Relaxed surfaces of CsTi15B24Sb6 (P-31m)

Miller indices refer to the conventional cell with roughly a = 5.3 Å, c = 24.0 Å. A slab's termination, or an adsorbate's site, needn't be the most stable one. Unless it was free, the lattice is the bulk crystal's, which may come from another functional.

A (10-11) slab (72 B, 3 Cs, 18 Sb and 45 Ti atoms), relaxed in r2SCAN+rVV10 with the first 50 atoms held:
138
Lattice="5.3127 0 0 2.6564 24.4354 0 0 0 29.7636" pbc="T T F"
Ti 5.313 4.492 12.524
B 3.542 20.845 12.536
B 7.084 20.844 12.536
Sb 6.204 13.652 12.709
Ti 5.313 22.414 12.837
Sb 1.783 6.742 12.956
Ti 2.656 15.901 13.15
B 3.542 23.984 13.138
B 7.084 23.983 13.138
Ti 2.656 1.119 13.439
B 4.427 17.399 13.437
B 6.198 17.415 13.44
Cs 5.313 10.052 13.59
B 0.885 2.705 13.743
B 4.427 2.689 13.74
Ti 2.656 18.985 13.741
Ti 2.656 4.203 14.03
B 4.427 20.555 14.042
B 6.198 20.556 14.043
Sb 3.53 13.362 14.225
Ti 2.656 22.125 14.343
Sb 4.421 6.451 14.472
B 4.427 23.694 14.644
B 6.198 23.695 14.644
Ti 5.313 15.612 14.656
Ti 5.313 0.83 14.945
B 3.542 17.127 14.947
B 7.084 17.11 14.943
B 1.771 2.4 15.246
B 3.542 2.416 15.25
Ti 5.313 18.696 15.248
Ti 5.313 3.915 15.537
B 3.542 20.268 15.549
B 7.084 20.267 15.549
Sb 6.204 13.071 15.741
Ti 5.313 21.836 15.85
Sb 1.765 6.166 15.958
Ti 2.656 15.323 16.162
B 3.542 23.406 16.151
B 7.084 23.405 16.15
B 4.427 16.821 16.45
Ti 2.656 0.541 16.452
B 6.198 16.838 16.453
B 0.885 2.128 16.756
B 4.427 2.111 16.753
Ti 2.656 18.407 16.754
Ti 2.656 3.626 17.043
B 4.427 19.978 17.055
B 6.198 19.979 17.055
Sb 3.548 12.786 17.227
Sb 3.638 14.911 7.814
Sb 4.465 7.002 7.945
Ti 2.656 23.297 8.487
Cs 3.513 10.818 8.639
Ti 5.282 17.065 8.617
B 1.801 0.288 8.703
B 3.513 0.288 8.704
Ti 5.32 1.892 8.971
B 3.519 18.405 8.994
B 7.086 18.375 8.97
Sb 6.239 14.393 9.166
B 1.802 3.424 9.252
B 3.528 3.444 9.253
Ti 5.334 4.794 9.324
Ti 5.301 19.882 9.278
Sb 1.776 7.222 9.394
B 3.516 21.49 9.588
B 7.103 21.487 9.588
Ti 5.31 22.952 9.895
Ti 2.643 16.591 10.027
B 0.885 0.097 10.175
B 4.429 0.095 10.173
Ti 2.659 1.649 10.421
B 6.192 18.05 10.444
B 4.422 18.029 10.452
B 0.886 3.236 10.738
B 4.426 3.217 10.731
Ti 2.654 19.601 10.736
Ti 2.641 4.746 10.896
Sb 3.625 14.004 10.907
Sb 4.446 7.052 10.989
B 4.422 21.138 11.043
B 6.199 21.139 11.042
Ti 2.655 22.701 11.39
Ti 5.323 16.205 11.634
B 4.426 24.257 11.663
B 6.198 24.261 11.663
B 3.542 17.707 11.936
B 7.083 17.685 11.927
Ti 5.313 1.4 11.968
B 1.77 2.981 12.236
B 3.541 3.003 12.237
Ti 5.31 19.276 12.253
Ti 2.656 21.556 17.327
B 4.426 23.113 17.624
B 6.201 23.118 17.625
Ti 5.311 15.04 17.658
Sb 4.432 5.784 17.783
Ti 5.319 0.248 17.914
B 3.539 16.544 17.94
B 7.076 16.516 17.942
B 1.771 1.804 18.248
B 3.549 1.815 18.249
Ti 5.307 18.136 18.249
B 3.536 19.713 18.546
B 7.085 19.707 18.546
Ti 5.317 3.282 18.584
Ti 5.314 21.283 18.822
Cs 2.916 9.141 18.91
B 3.544 22.82 19.116
B 7.085 22.818 19.115
Sb 6.137 12.479 19.248
Ti 2.64 14.771 19.282
B 4.417 16.289 19.431
B 6.186 16.306 19.448
Ti 5.314 24.365 19.435
Sb 1.682 5.485 19.582
B 4.44 1.445 19.732
B 0.894 1.474 19.742
Ti 2.65 17.835 19.704
Ti 2.694 2.914 20.056
B 4.439 19.463 20.083
B 6.175 19.46 20.084
Ti 2.652 21.04 20.327
B 4.463 22.545 20.566
B 6.167 22.545 20.566
Sb 3.623 12.461 20.775
Ti 5.264 14.718 20.798
B 1.769 16.04 20.927
B 3.511 16.082 20.913
Ti 2.66 24.028 20.899
Sb 4.387 4.95 21.122
B 1.811 1.183 21.21
B 3.536 1.158 21.212
Ti 5.29 17.584 21.169
B 3.425 19.162 21.366
B 7.19 19.158 21.363
Ti 5.287 2.399 21.575

A (20-21) slab (120 B, 5 Cs, 30 Sb and 75 Ti atoms), relaxed in r2SCAN+rVV10 with the first 107 atoms held:
230
Lattice="5.3127 0 0 2.6564 48.2167 0 0 0 30.2601" pbc="T T F"
B 1.771 28.077 12.534
B 3.542 28.094 12.536
Ti 2.656 44.156 12.535
Ti 5.313 29.613 12.682
B 4.427 45.748 12.688
B 6.198 45.749 12.688
Sb 0.891 14.568 12.77
Ti 2.656 47.339 12.84
Sb 1.765 31.892 12.91
B 1.771 0.712 12.992
B 3.542 0.713 12.993
Ti 2.656 16.848 12.999
Ti 5.313 2.305 13.145
B 4.427 18.366 13.144
B 6.198 18.383 13.146
B 1.771 3.896 13.298
B 3.542 3.913 13.299
Ti 2.656 19.974 13.298
Ti 5.313 5.431 13.445
B 4.427 21.566 13.451
B 6.198 21.567 13.451
Ti 2.656 23.157 13.603
Sb 3.548 38.602 13.553
Sb 1.783 7.712 13.663
B 4.427 24.747 13.756
B 6.198 24.748 13.756
Ti 5.313 40.883 13.762
Ti 2.656 26.34 13.909
B 3.542 42.419 13.909
B 7.084 42.402 13.907
Cs 5.313 11.066 13.985
B 4.427 27.931 14.061
B 6.198 27.948 14.063
Ti 5.313 44.009 14.062
Ti 2.656 29.466 14.208
B 3.542 45.602 14.214
B 7.084 45.601 14.214
Sb 3.53 14.421 14.307
Sb 4.421 31.748 14.417
Ti 5.313 47.192 14.367
B 0.885 0.567 14.519
B 4.427 0.566 14.519
Ti 5.313 16.701 14.525
Ti 2.656 2.159 14.672
B 1.771 18.22 14.671
B 3.542 18.237 14.672
B 4.427 3.749 14.824
B 0.885 3.766 14.826
Ti 5.313 19.828 14.825
Ti 2.656 5.285 14.972
B 1.771 21.42 14.978
B 3.542 21.421 14.978
Ti 5.313 23.011 15.13
Sb 6.204 38.457 15.06
Sb 4.421 7.564 15.2
B 1.771 24.601 15.282
B 3.542 24.602 15.283
Ti 2.656 40.737 15.289
Ti 5.313 26.194 15.435
B 4.427 42.255 15.434
B 6.198 42.272 15.436
B 1.771 27.785 15.588
B 3.542 27.802 15.589
Ti 2.656 43.863 15.588
Ti 5.313 29.32 15.735
B 4.427 45.455 15.741
B 6.198 45.456 15.741
Sb 0.891 14.274 15.843
Ti 2.656 47.046 15.893
B 1.771 0.419 16.046
B 3.542 0.42 16.046
Sb 1.783 31.6 15.953
Ti 2.656 16.555 16.052
Ti 5.313 2.012 16.198
B 4.427 18.074 16.197
B 6.198 18.091 16.199
Cs 5.313 34.955 16.275
B 1.771 3.603 16.351
B 3.542 3.62 16.353
Ti 2.656 19.681 16.352
Ti 5.313 5.138 16.498
B 4.427 21.273 16.504
B 6.198 21.274 16.504
Sb 3.53 38.31 16.597
Sb 1.765 7.42 16.707
Ti 2.656 22.864 16.657
B 4.427 24.455 16.809
B 6.198 24.456 16.809
Ti 5.313 40.59 16.815
Ti 2.656 26.048 16.962
B 3.542 42.126 16.962
B 7.084 42.109 16.961
B 4.427 27.638 17.114
B 6.198 27.655 17.116
Ti 5.313 43.717 17.115
Sb 3.548 14.129 17.35
Ti 2.656 29.174 17.261
B 3.542 45.31 17.268
B 7.084 45.308 17.267
Ti 5.313 46.9 17.42
Sb 4.421 31.453 17.49
B 0.885 0.274 17.573
B 4.427 0.273 17.572
Ti 5.313 16.409 17.579
Ti 2.656 1.866 17.725
B 1.771 17.927 17.724
B 3.542 17.944 17.726
Sb 3.661 15.58 7.533
Ti 5.28 17.666 8.318
B 1.778 18.956 8.611
B 3.515 18.995 8.63
Cs 3.279 12.013 8.68
Ti 5.306 20.525 8.782
B 1.797 22.042 8.973
B 3.511 22.043 8.97
Sb 0.868 15.063 9.06
Ti 5.314 23.6 9.084
B 1.806 25.148 9.271
B 3.518 25.149 9.27
Ti 5.324 26.693 9.384
Sb 7.033 31.907 9.441
B 1.803 28.237 9.536
B 3.542 28.279 9.518
Ti 5.357 29.612 9.521
Ti 2.645 17.249 9.797
B 4.424 18.737 10.108
B 6.193 18.758 10.099
Ti 2.654 20.312 10.291
Sb 3.597 39.139 10.274
B 4.431 21.89 10.439
B 6.193 21.889 10.438
Ti 2.657 23.452 10.6
B 4.436 25.02 10.737
B 6.196 25.018 10.738
Ti 5.272 41.433 10.676
Ti 2.661 26.6 10.888
Sb 4.479 31.976 10.878
B 7.083 42.747 10.898
B 3.515 42.787 10.92
Sb 3.61 14.812 11.015
B 4.439 28.162 11.015
B 6.204 28.177 11.026
Ti 2.673 29.694 11.035
Cs 2.608 35.408 11.105
Ti 5.306 44.337 11.061
B 3.503 45.896 11.236
B 7.115 45.899 11.236
Ti 5.311 47.482 11.356
B 0.852 0.86 11.543
B 4.466 0.858 11.544
Ti 5.321 17.02 11.454
B 1.771 18.513 11.608
B 3.544 18.537 11.615
Sb 6.161 38.858 11.626
Ti 2.661 2.44 11.674
B 4.454 4.031 11.835
B 0.865 4.072 11.822
Ti 5.311 20.125 11.813
Ti 2.687 5.417 11.898
Sb 4.274 7.764 12.002
B 1.766 21.722 11.952
B 3.546 21.727 11.952
Ti 5.314 23.303 12.124
Ti 2.637 41.101 12.144
B 1.768 24.884 12.255
B 3.548 24.888 12.255
Ti 5.316 26.481 12.423
B 4.424 42.587 12.402
B 6.187 42.606 12.395
Ti 5.31 19.54 17.836
B 0.888 3.434 17.857
B 4.437 3.413 17.865
B 1.765 21.133 18.005
B 3.545 21.138 18.005
Ti 2.673 4.919 18.118
Ti 5.312 22.718 18.136
Sb 6.318 38.249 18.16
B 1.767 24.294 18.308
B 3.547 24.298 18.308
Ti 5.315 25.892 18.444
Ti 2.627 40.606 18.362
B 4.448 41.95 18.436
B 6.172 41.989 18.423
Sb 4.46 7.159 18.641
B 1.769 27.477 18.636
B 3.544 27.501 18.644
Ti 2.652 43.579 18.587
B 4.462 45.163 18.716
B 6.159 45.164 18.715
Ti 5.307 29 18.805
Ti 2.658 46.756 18.905
B 1.81 0.125 19.024
B 3.511 0.123 19.024
Ti 5.32 1.684 19.201
Cs 2.785 10.643 19.213
Ti 2.645 16.318 19.226
B 4.423 17.842 19.234
B 6.189 17.858 19.245
B 1.797 3.236 19.339
B 3.542 3.275 19.363
Sb 0.837 14.042 19.429
Ti 2.652 19.422 19.37
Sb 7.016 31.315 19.377
B 4.429 21.002 19.522
B 6.19 21.001 19.523
Ti 5.352 4.59 19.582
Ti 2.656 22.568 19.661
B 4.434 24.131 19.824
B 6.194 24.129 19.822
Sb 1.719 6.894 19.975
Ti 2.658 25.705 19.977
B 6.199 27.278 20.142
B 4.435 27.256 20.152
Ti 2.667 28.746 20.431
Ti 5.271 16.413 20.746
B 1.773 17.748 20.741
B 3.51 17.788 20.724
Sb 3.609 14.149 20.914
Ti 5.303 19.33 20.879
B 1.796 20.868 20.989
B 3.509 20.869 20.99
Sb 4.418 30.986 21.048
Ti 5.31 22.421 21.176
B 1.802 23.972 21.287
B 3.517 23.978 21.289
Ti 5.321 25.504 21.475
B 1.792 27.043 21.617
B 3.538 27.07 21.645
Ti 5.337 28.387 21.896
Sb 1.715 30.653 22.387

A (11-24) slab (120 B, 5 Cs, 30 Sb and 75 Ti atoms), relaxed in r2SCAN+rVV10 with the first 77 atoms held:
230
Lattice="9.2019 0 0 0 26.2454 0 0 0 28.3876" pbc="T T F"
B 0 26.219 12.075
B 3.067 26.219 12.075
B 6.135 26.219 12.075
Sb 1.544 18.716 12.498
Sb 4.601 18.709 12.482
Sb 7.658 18.716 12.498
B 0 7.253 12.726
B 3.067 7.253 12.726
B 6.135 7.253 12.726
B 1.534 0.331 12.885
B 4.601 0.331 12.885
B 7.668 0.331 12.885
Ti 1.534 9.022 12.911
Ti 4.601 9.022 12.911
Ti 7.668 9.022 12.911
Ti 0 2.151 13.048
Ti 3.067 2.151 13.048
Ti 6.135 2.151 13.048
Cs 0 15.274 13.048
B 1.534 3.971 13.21
B 4.601 3.971 13.21
B 7.668 3.971 13.21
Ti 1.534 21.525 13.185
Ti 4.601 21.525 13.185
Ti 7.668 21.525 13.185
B 0 23.294 13.37
B 3.067 23.294 13.37
B 6.135 23.294 13.37
Sb 1.544 11.831 13.597
Sb 4.601 11.838 13.613
Sb 7.658 11.831 13.597
B 0 4.328 14.02
B 3.067 4.328 14.02
B 6.135 4.328 14.02
Ti 4.601 6.15 14.182
Ti 1.534 6.15 14.182
Ti 7.668 6.15 14.182
B 1.534 23.637 14.187
B 4.601 23.637 14.187
B 7.668 23.637 14.187
B 0 7.985 14.338
B 3.067 7.985 14.338
B 6.135 7.985 14.338
Ti 0 25.473 14.342
Ti 3.067 25.472 14.342
Ti 6.135 25.472 14.342
B 1.534 1.049 14.504
B 4.601 1.049 14.504
B 7.668 1.049 14.504
Sb 0 19.784 14.911
Sb 3.057 19.791 14.927
Sb 6.145 19.791 14.927
B 1.534 8.328 15.155
B 4.601 8.328 15.155
B 7.668 8.328 15.155
B 0 1.406 15.314
B 3.067 1.406 15.314
B 6.135 1.406 15.314
Ti 0 10.097 15.34
Ti 3.067 10.097 15.34
Ti 6.135 10.097 15.34
Ti 1.534 3.226 15.477
Ti 4.601 3.226 15.477
Ti 7.668 3.226 15.477
Cs 4.601 16.349 15.477
B 0 5.046 15.639
B 3.067 5.046 15.639
B 6.135 5.046 15.639
Ti 0 22.601 15.614
Ti 3.067 22.601 15.614
Ti 6.135 22.601 15.614
B 1.534 24.37 15.799
B 4.601 24.37 15.799
B 7.668 24.37 15.799
Sb 0 12.914 16.042
Sb 3.057 12.907 16.026
Sb 6.145 12.907 16.026
Cs 0 12.721 7.827
Ti 1.528 19.748 8.216
Ti 7.674 19.748 8.216
Ti 4.601 19.763 8.195
Ti 0 0.165 8.357
Ti 3.067 0.165 8.357
Ti 6.135 0.165 8.357
B 1.534 1.794 8.479
B 4.601 1.794 8.479
B 7.668 1.794 8.479
Sb 1.537 9.226 8.486
Sb 7.664 9.226 8.486
Sb 4.601 9.26 8.486
B 0 21.271 8.588
B 3.065 21.27 8.585
B 6.137 21.27 8.585
B 0 2.248 9.121
B 3.067 2.248 9.121
B 6.135 2.248 9.121
B 1.533 21.641 9.3
B 4.601 21.639 9.301
B 7.669 21.641 9.3
Ti 1.534 4.037 9.42
Ti 4.601 4.037 9.419
Ti 7.668 4.037 9.42
Sb 0 17.695 9.381
Sb 3.06 17.727 9.351
Sb 6.141 17.727 9.351
B 0 5.704 9.588
B 3.067 5.702 9.589
B 6.135 5.702 9.589
Ti 0 23.398 9.59
Ti 3.067 23.398 9.589
Ti 6.135 23.398 9.589
B 1.534 25.199 9.655
B 4.601 25.199 9.654
B 7.668 25.199 9.655
B 1.534 6.162 10.23
B 4.601 6.162 10.229
B 7.668 6.162 10.23
Ti 0 7.878 10.474
Ti 3.069 7.88 10.472
Ti 6.133 7.88 10.472
B 0 25.547 10.464
B 3.067 25.547 10.464
B 6.135 25.547 10.464
Ti 1.534 1.099 10.681
Ti 4.601 1.099 10.68
Ti 7.668 1.099 10.681
Ti 0 20.453 10.739
Ti 3.068 20.455 10.735
Ti 6.134 20.455 10.735
B 0 2.929 10.797
B 3.067 2.929 10.797
B 6.135 2.929 10.797
Cs 4.601 14.44 10.785
Sb 3.066 10.712 10.883
Sb 6.136 10.712 10.883
Sb 0 10.701 10.984
B 1.534 22.241 10.954
B 4.601 22.242 10.952
B 7.668 22.241 10.954
B 1.534 3.273 11.605
B 4.601 3.273 11.605
B 7.668 3.273 11.605
Ti 0 5.078 11.815
Ti 3.067 5.078 11.816
Ti 6.135 5.078 11.816
B 0 22.576 11.759
B 3.067 22.575 11.759
B 6.134 22.575 11.759
B 1.534 6.906 11.907
B 4.601 6.906 11.907
B 7.668 6.906 11.907
Ti 1.534 24.418 11.922
Ti 4.601 24.418 11.921
Ti 7.668 24.418 11.922
B 1.533 5.403 16.435
B 4.601 5.403 16.435
B 7.668 5.403 16.435
Ti 0 7.212 16.542
Ti 3.067 7.212 16.542
Ti 6.135 7.212 16.542
B 0 24.703 16.611
B 3.067 24.702 16.611
B 6.135 24.702 16.611
Ti 1.534 0.29 16.708
Ti 4.601 0.291 16.707
Ti 7.668 0.29 16.708
B 1.533 9.041 16.755
B 4.601 9.039 16.755
B 7.669 9.041 16.755
B 0 2.101 16.922
B 3.067 2.101 16.922
B 6.135 2.101 16.922
B 0 9.353 17.577
B 3.067 9.352 17.576
B 6.135 9.352 17.576
Sb 1.545 20.891 17.589
Sb 4.601 20.86 17.62
Sb 7.657 20.891 17.589
B 1.534 2.453 17.741
B 4.601 2.453 17.74
B 7.668 2.453 17.741
Ti 1.534 11.161 17.768
Ti 4.601 11.151 17.766
Ti 7.668 11.161 17.768
Ti 0 4.295 17.862
Ti 3.067 4.295 17.862
Ti 6.135 4.295 17.862
Ti 1.533 23.708 18.036
Ti 4.601 23.705 18.034
Ti 7.669 23.708 18.036
B 1.534 6.098 18.085
B 4.601 6.097 18.086
B 7.668 6.098 18.085
B 0 25.416 18.286
B 3.067 25.417 18.285
B 6.134 25.417 18.285
B 0 6.507 18.76
B 3.067 6.507 18.759
B 6.135 6.507 18.759
Ti 1.534 8.183 18.931
Ti 4.601 8.182 18.93
Ti 7.668 8.183 18.931
B 1.534 25.861 18.918
B 4.601 25.862 18.918
B 7.668 25.861 18.918
Cs 0 17.586 18.989
Ti 0 1.258 19.099
Ti 3.067 1.258 19.099
Ti 6.135 1.258 19.099
Sb 1.539 13.884 19.137
Sb 4.601 13.878 19.069
Sb 7.662 13.884 19.137
B 0 9.983 19.216
B 3.067 9.976 19.218
B 6.134 9.976 19.218
B 1.534 3.153 19.425
B 4.601 3.153 19.424
B 7.668 3.153 19.425
B 0 3.388 19.88
B 3.067 3.388 19.88
B 6.135 3.388 19.88
B 1.536 10.371 19.922
B 4.601 10.365 19.921
B 7.666 10.371 19.922
Sb 0 22.288 19.998
Sb 3.071 22.322 20.013
Sb 6.131 22.322 20.013
Ti 0 11.852 20.328
Ti 3.072 11.86 20.31
Ti 6.13 11.86 20.31

A (20-23) slab (120 B, 5 Cs, 30 Sb and 75 Ti atoms), relaxed in r2SCAN+rVV10 with the first 83 atoms held:
230
Lattice="5.3127 0 0 2.6564 49.942 0 0 0 27.2884" pbc="T T F"
Ti 2.656 30.427 11.711
B 3.542 47.135 11.729
B 7.084 47.134 11.728
B 1.771 25.446 11.875
B 3.542 25.448 11.875
Ti 2.656 42.155 11.892
B 1.771 3.761 12.022
B 3.542 3.777 12.026
Sb 3.53 14.771 11.996
Ti 2.656 20.414 12.023
Ti 5.313 48.67 12.17
Ti 5.313 26.985 12.317
Sb 4.439 32.628 12.344
B 4.427 43.621 12.314
B 6.198 43.638 12.319
Ti 5.313 5.243 12.448
B 4.427 21.951 12.465
B 6.198 21.952 12.466
B 0.885 0.265 12.612
B 4.427 0.264 12.612
Ti 5.313 16.972 12.629
Sb 3.548 39.533 12.724
B 1.771 28.52 12.759
B 3.542 28.537 12.763
Ti 2.656 45.173 12.76
Ti 2.656 23.487 12.907
Ti 2.656 1.801 13.054
Sb 1.765 7.448 13.072
B 1.771 18.438 13.051
B 3.542 18.455 13.056
Ti 5.313 30.003 13.185
B 4.427 46.71 13.202
B 6.198 46.711 13.203
B 4.427 25.023 13.349
B 6.198 25.024 13.349
Cs 2.656 35.867 13.276
Ti 5.313 41.731 13.366
B 4.427 3.337 13.496
B 0.885 3.354 13.5
Sb 0.891 14.344 13.48
Ti 5.313 19.991 13.497
Ti 2.656 48.247 13.644
Ti 2.656 26.561 13.791
Sb 1.765 32.201 13.828
B 3.542 43.214 13.793
B 7.084 43.197 13.788
Ti 2.656 4.82 13.922
B 1.771 21.527 13.939
B 3.542 21.528 13.94
Ti 2.656 16.549 14.103
B 4.427 49.782 14.086
B 6.198 49.783 14.086
B 4.427 28.096 14.233
B 6.198 28.113 14.237
Sb 6.187 39.106 14.207
Ti 5.313 44.749 14.234
Ti 5.313 23.064 14.381
Ti 5.313 1.378 14.528
B 4.427 18.015 14.525
B 6.198 18.031 14.53
Sb 4.439 7.021 14.555
Ti 2.656 29.579 14.659
B 3.542 46.288 14.677
B 7.084 46.286 14.676
B 1.771 24.599 14.823
B 3.542 24.6 14.823
Ti 2.656 41.307 14.84
Sb 3.548 13.926 14.934
B 1.771 2.913 14.97
B 3.542 2.93 14.974
Ti 2.656 19.567 14.971
Ti 5.313 47.823 15.118
Ti 5.313 26.136 15.265
Sb 4.421 31.783 15.282
B 4.427 42.774 15.262
B 6.198 42.79 15.267
Ti 5.313 4.396 15.396
B 4.427 21.104 15.413
B 6.198 21.105 15.414
Cs 2.656 10.26 15.487
Ti 5.313 16.125 15.577
B 3.542 49.359 15.56
B 7.084 49.358 15.56
Sb 6.301 41.239 7.887
Sb 4.417 8.108 8.099
Ti 2.689 18.548 8.242
B 1.881 1.457 8.377
B 3.433 1.463 8.378
Sb 3.618 15.948 8.502
B 4.544 29.71 8.487
B 6.128 29.732 8.473
Ti 5.307 46.484 8.489
Ti 5.314 24.763 8.644
Ti 2.718 30.965 8.589
Sb 4.231 33.291 8.625
Cs 6.041 37.125 8.583
Ti 5.324 3.007 8.713
B 4.436 19.787 8.696
B 6.168 19.768 8.696
B 7.112 47.883 8.849
B 3.508 47.882 8.851
B 1.811 26.177 8.993
B 3.511 26.182 8.995
Ti 2.605 43.211 8.958
B 1.799 4.489 9.103
B 3.532 4.502 9.105
Ti 2.65 21.275 9.134
Sb 3.576 40.569 9.224
Ti 5.31 49.447 9.25
Ti 5.342 5.84 9.296
Ti 5.327 27.76 9.39
B 4.43 44.552 9.414
B 6.166 44.576 9.435
Sb 1.741 8.273 9.54
B 0.869 1.043 9.629
B 4.446 1.045 9.628
B 4.45 22.859 9.576
B 6.176 22.862 9.579
Ti 5.274 17.935 9.701
Cs 4.498 11.694 9.761
B 1.788 29.289 9.786
B 3.548 29.306 9.806
Sb 1.026 15.35 9.91
Ti 2.648 46.01 9.879
Ti 2.656 24.29 10.015
B 1.767 19.331 10.132
B 3.532 19.36 10.143
Ti 2.657 2.63 10.157
Ti 5.32 30.893 10.187
Sb 1.823 33.12 10.254
Ti 5.302 42.646 10.334
B 4.425 47.544 10.287
B 6.196 47.548 10.287
B 4.429 25.852 10.43
B 6.201 25.855 10.431
Ti 5.315 20.878 10.54
B 4.427 4.143 10.554
B 0.884 4.162 10.565
Ti 2.656 49.055 10.692
Ti 2.66 27.378 10.848
Ti 2.631 5.66 10.853
B 3.538 44.08 10.853
B 7.073 44.067 10.859
B 1.768 22.382 10.999
B 3.544 22.384 10.998
B 1.773 0.66 11.14
B 3.541 0.663 11.14
Ti 2.671 17.408 11.139
Sb 6.257 39.994 11.104
Sb 4.432 7.922 11.167
B 4.434 28.938 11.282
B 6.201 28.965 11.286
Ti 5.308 45.594 11.33
Ti 5.312 23.906 11.483
Ti 5.314 2.205 11.583
B 4.426 18.873 11.59
B 6.202 18.883 11.591
B 1.768 27.671 15.699
B 3.544 27.679 15.699
Ti 2.655 44.343 15.706
Ti 2.657 22.647 15.805
Ti 2.66 0.951 15.954
B 1.767 17.59 16.002
B 3.536 17.621 16.006
Sb 3.545 38.603 16.135
B 4.428 45.885 16.148
B 6.196 45.888 16.148
Ti 5.298 29.15 16.151
Sb 1.711 6.545 16.263
B 4.425 24.17 16.29
B 6.201 24.171 16.289
B 0.896 2.477 16.428
B 4.432 2.463 16.434
Ti 5.308 19.179 16.439
Ti 5.334 40.89 16.423
Ti 2.657 47.434 16.597
Ti 2.654 25.675 16.747
B 3.541 42.4 16.732
B 7.084 42.382 16.723
Ti 2.668 3.889 16.95
B 1.768 20.7 16.857
B 3.54 20.703 16.858
Sb 0.79 13.484 17.024
B 4.43 48.94 17.001
B 6.2 48.944 17.001
Ti 2.641 15.675 17.097
B 4.438 27.194 17.145
Ti 5.311 43.914 17.133
B 6.203 27.223 17.156
Ti 5.312 22.265 17.273
Ti 5.32 0.533 17.408
Sb 6.947 31.206 17.401
B 4.422 17.256 17.481
B 6.177 17.273 17.503
Ti 2.698 28.621 17.588
B 1.793 23.692 17.709
B 3.519 23.695 17.711
Sb 6.225 38.268 17.728
B 3.523 45.501 17.66
B 7.099 45.501 17.659
B 1.801 1.959 17.848
B 3.536 1.983 17.869
Ti 2.64 18.802 17.897
Sb 4.403 5.969 18.049
Ti 2.63 40.693 17.985
Ti 5.315 47.04 18.039
Cs 4.303 34.609 18.057
Ti 5.319 25.28 18.154
B 4.437 42.033 18.181
B 6.171 42.047 18.183
Ti 5.357 3.322 18.331
B 4.458 20.375 18.294
B 6.157 20.38 18.296
B 3.512 48.602 18.437
B 7.117 48.604 18.437
Sb 3.7 13.297 18.606
Ti 2.655 21.794 18.645
B 1.803 26.788 18.593
B 3.533 26.765 18.591
Ti 2.647 43.534 18.574
Ti 5.243 15.606 18.712
Ti 2.662 0.062 18.799
B 1.845 16.84 18.81
B 3.425 16.861 18.8
Sb 4.362 30.597 18.809
B 4.535 45.081 18.911
B 6.086 45.086 18.91
Ti 5.282 27.999 19.049
Sb 3.544 38.392 19.172
Sb 1.699 5.281 19.365
